Relaxed structures from a DFT study of CHCHCO adsorbed on Cu(111)

They can include metastable forms and reference structures, such as a clean host or a free molecule. Learned potentials proposed many of the starting structures, and made any amorphous part.

A slab (C3Cu64H2O), relaxed in rev-vdW-DF2 with the first 32 atoms held:
70
Lattice="10.2041 0 0 -5.102 8.837 0 0 0 22.5" pbc="T T F"
Cu 1.276 0.736 6
Cu 3.826 0.736 6
Cu 6.378 0.736 6
Cu 8.929 0.736 6
Cu 0 2.946 6
Cu 2.551 2.946 6
Cu 5.102 2.946 6
Cu 7.653 2.946 6
Cu -1.276 5.155 6
Cu 1.275 5.155 6
Cu 3.826 5.155 6
Cu 6.378 5.155 6
Cu -2.551 7.364 6
Cu 0 7.364 6
Cu 2.551 7.364 6
Cu 5.102 7.364 6
Cu 0 0 8.083
Cu 2.551 0 8.083
Cu 5.102 0 8.083
Cu 7.653 0 8.083
Cu -1.276 2.209 8.083
Cu 1.275 2.209 8.083
Cu 3.826 2.209 8.083
Cu 6.378 2.209 8.083
Cu -2.551 4.418 8.083
Cu 0 4.418 8.083
Cu 2.551 4.418 8.083
Cu 5.102 4.418 8.083
Cu -3.827 6.628 8.083
Cu -1.276 6.628 8.083
Cu 1.276 6.628 8.083
Cu 3.826 6.628 8.083
Cu 5.067 1.485 10.144
Cu 3.794 3.695 10.136
Cu 6.348 3.706 10.141
Cu -2.58 5.912 10.141
Cu -3.858 8.124 10.14
Cu -1.314 8.118 10.138
Cu 1.242 8.119 10.143
Cu 3.801 8.119 10.138
Cu -0.034 1.501 10.159
Cu 2.516 1.516 10.178
Cu 7.625 1.492 10.153
Cu -1.293 3.695 10.152
Cu 1.248 3.7 10.173
Cu -0.013 5.899 10.172
Cu 2.513 5.905 10.155
Cu 5.048 5.9 10.167
Cu 8.882 0.745 12.198
Cu 1.233 0.75 12.205
Cu 3.794 0.751 12.204
Cu 6.34 0.755 12.213
Cu 5.096 2.949 12.184
Cu 7.599 2.968 12.191
Cu -1.329 5.19 12.198
Cu 3.78 5.176 12.237
Cu 6.336 5.179 12.197
Cu -2.598 7.39 12.207
Cu -0.052 7.409 12.199
Cu 2.515 7.418 12.187
Cu 5.062 7.387 12.202
Cu -0.047 2.959 12.264
Cu 2.565 2.958 12.286
Cu 1.232 5.238 12.296
C 2.477 4.343 13.779
C 0.208 3.353 14.204
H 3.297 4.838 14.335
C 1.414 4.085 14.617
O -0.655 2.973 14.964
H 1.418 4.385 15.675

A slab (C3Cu64H2O), relaxed in rev-vdW-DF2 with the first 32 atoms held:
70
Lattice="10.2041 0 0 -5.102 8.837 0 0 0 22.5" pbc="T T F"
Cu 1.276 0.736 6
Cu 3.826 0.736 6
Cu 6.378 0.736 6
Cu 8.929 0.736 6
Cu 0 2.946 6
Cu 2.551 2.946 6
Cu 5.102 2.946 6
Cu 7.653 2.946 6
Cu -1.276 5.155 6
Cu 1.275 5.155 6
Cu 3.826 5.155 6
Cu 6.378 5.155 6
Cu -2.551 7.364 6
Cu 0 7.364 6
Cu 2.551 7.364 6
Cu 5.102 7.364 6
Cu 0 0 8.083
Cu 2.551 0 8.083
Cu 5.102 0 8.083
Cu 7.653 0 8.083
Cu -1.276 2.209 8.083
Cu 1.275 2.209 8.083
Cu 3.826 2.209 8.083
Cu 6.378 2.209 8.083
Cu -2.551 4.418 8.083
Cu 0 4.418 8.083
Cu 2.551 4.418 8.083
Cu 5.102 4.418 8.083
Cu -3.827 6.628 8.083
Cu -1.276 6.628 8.083
Cu 1.276 6.628 8.083
Cu 3.826 6.628 8.083
Cu -0.029 1.497 10.14
Cu 7.621 1.485 10.136
Cu 1.246 3.702 10.141
Cu -2.577 5.909 10.138
Cu -0.032 5.915 10.14
Cu 2.512 5.908 10.139
Cu 5.069 5.91 10.143
Cu 3.792 8.113 10.144
Cu 2.533 1.486 10.152
Cu 5.074 1.491 10.173
Cu -1.33 3.69 10.167
Cu 3.813 3.69 10.172
Cu 6.339 3.695 10.155
Cu -3.855 8.119 10.153
Cu -1.309 8.129 10.159
Cu 1.24 8.144 10.177
Cu 8.922 0.739 12.184
Cu 1.222 0.758 12.191
Cu -0.042 2.969 12.197
Cu 2.497 2.98 12.198
Cu 7.605 2.966 12.238
Cu -1.315 5.177 12.202
Cu 1.228 5.18 12.207
Cu 3.775 5.199 12.199
Cu 6.341 5.209 12.187
Cu -2.598 7.373 12.198
Cu -0.042 7.377 12.204
Cu 2.518 7.378 12.204
Cu 5.064 7.383 12.213
Cu 3.78 0.749 12.264
Cu 6.39 0.749 12.285
Cu 5.059 3.027 12.296
C 6.301 2.136 13.78
C 4.042 1.127 14.207
H 7.121 2.63 14.338
C 5.247 1.857 14.622
O 3.182 0.737 14.966
H 5.258 2.14 15.685

A slab (C3Cu64H2O), relaxed in rev-vdW-DF2 with the first 32 atoms held:
70
Lattice="10.2041 0 0 -5.102 8.837 0 0 0 22.5" pbc="T T F"
Cu 1.276 0.736 6
Cu 3.826 0.736 6
Cu 6.378 0.736 6
Cu 8.929 0.736 6
Cu 0 2.946 6
Cu 2.551 2.946 6
Cu 5.102 2.946 6
Cu 7.653 2.946 6
Cu -1.276 5.155 6
Cu 1.275 5.155 6
Cu 3.826 5.155 6
Cu 6.378 5.155 6
Cu -2.551 7.364 6
Cu 0 7.364 6
Cu 2.551 7.364 6
Cu 5.102 7.364 6
Cu 0 0 8.083
Cu 2.551 0 8.083
Cu 5.102 0 8.083
Cu 7.653 0 8.083
Cu -1.276 2.209 8.083
Cu 1.275 2.209 8.083
Cu 3.826 2.209 8.083
Cu 6.378 2.209 8.083
Cu -2.551 4.418 8.083
Cu 0 4.418 8.083
Cu 2.551 4.418 8.083
Cu 5.102 4.418 8.083
Cu -3.827 6.628 8.083
Cu -1.276 6.628 8.083
Cu 1.276 6.628 8.083
Cu 3.826 6.628 8.083
Cu -0.028 1.479 10.137
Cu 5.07 1.492 10.138
Cu 3.795 3.702 10.133
Cu 6.342 3.701 10.136
Cu -2.588 5.91 10.14
Cu -0.029 5.91 10.148
Cu 2.524 5.914 10.142
Cu 2.509 1.484 10.164
Cu 7.635 1.479 10.163
Cu -1.296 3.687 10.157
Cu 1.234 3.692 10.161
Cu 5.064 5.928 10.157
Cu -3.867 8.129 10.171
Cu -1.307 8.116 10.152
Cu 1.246 8.116 10.153
Cu 3.802 8.132 10.18
Cu 3.803 0.755 12.202
Cu 6.326 0.757 12.202
Cu -0.038 2.951 12.237
Cu 2.538 2.986 12.194
Cu 5.056 2.967 12.203
Cu 7.575 2.986 12.195
Cu -1.313 5.173 12.198
Cu 1.23 5.175 12.203
Cu 3.773 5.162 12.192
Cu 6.343 5.164 12.189
Cu -2.58 7.38 12.198
Cu -0.038 7.381 12.217
Cu 2.501 7.379 12.202
Cu 1.269 0.791 12.275
Cu 8.857 0.798 12.291
Cu 5.058 7.369 12.28
C -0.07 1.428 13.791
C 5.143 7.801 14.228
H -0.053 2.386 14.345
C 0.069 0.368 14.656
O 5.174 6.854 14.983
H 0.192 0.508 15.74

A slab (C3Cu64H2O), relaxed in rev-vdW-DF2 with the first 32 atoms held:
70
Lattice="10.2041 0 0 -5.102 8.837 0 0 0 22.5" pbc="T T F"
Cu 1.276 0.736 6
Cu 3.826 0.736 6
Cu 6.378 0.736 6
Cu 8.929 0.736 6
Cu 0 2.946 6
Cu 2.551 2.946 6
Cu 5.102 2.946 6
Cu 7.653 2.946 6
Cu -1.276 5.155 6
Cu 1.275 5.155 6
Cu 3.826 5.155 6
Cu 6.378 5.155 6
Cu -2.551 7.364 6
Cu 0 7.364 6
Cu 2.551 7.364 6
Cu 5.102 7.364 6
Cu 0 0 8.083
Cu 2.551 0 8.083
Cu 5.102 0 8.083
Cu 7.653 0 8.083
Cu -1.276 2.209 8.083
Cu 1.275 2.209 8.083
Cu 3.826 2.209 8.083
Cu 6.378 2.209 8.083
Cu -2.551 4.418 8.083
Cu 0 4.418 8.083
Cu 2.551 4.418 8.083
Cu 5.102 4.418 8.083
Cu -3.827 6.628 8.083
Cu -1.276 6.628 8.083
Cu 1.276 6.628 8.083
Cu 3.826 6.628 8.083
Cu 5.074 1.489 10.145
Cu 1.235 3.705 10.136
Cu 6.354 3.701 10.14
Cu 5.073 5.912 10.133
Cu -3.859 8.115 10.133
Cu -1.304 8.111 10.14
Cu 3.796 8.118 10.137
Cu -0.035 1.504 10.166
Cu 2.515 1.501 10.157
Cu 7.624 1.491 10.151
Cu -1.29 3.703 10.181
Cu 3.784 3.699 10.157
Cu -2.562 5.897 10.157
Cu -0.025 5.894 10.181
Cu 2.506 5.906 10.165
Cu 1.244 8.116 10.151
Cu 1.234 0.721 12.191
Cu 8.879 0.748 12.203
Cu 3.791 0.761 12.202
Cu 6.336 0.76 12.218
Cu 2.497 2.975 12.227
Cu 5.062 2.964 12.202
Cu 7.604 2.961 12.203
Cu 3.819 5.198 12.19
Cu 6.322 5.175 12.189
Cu -2.595 7.401 12.189
Cu -0.039 7.397 12.204
Cu 2.516 7.4 12.203
Cu 5.061 7.388 12.202
Cu -0.02 2.922 12.283
Cu -1.335 5.188 12.306
Cu 1.286 5.183 12.283
C 1.168 3.752 13.795
H 2.004 3.277 14.345
C -0.984 4.96 14.261
C 0.243 4.26 14.675
O -1.795 5.412 15.037
H 0.363 4.177 15.765
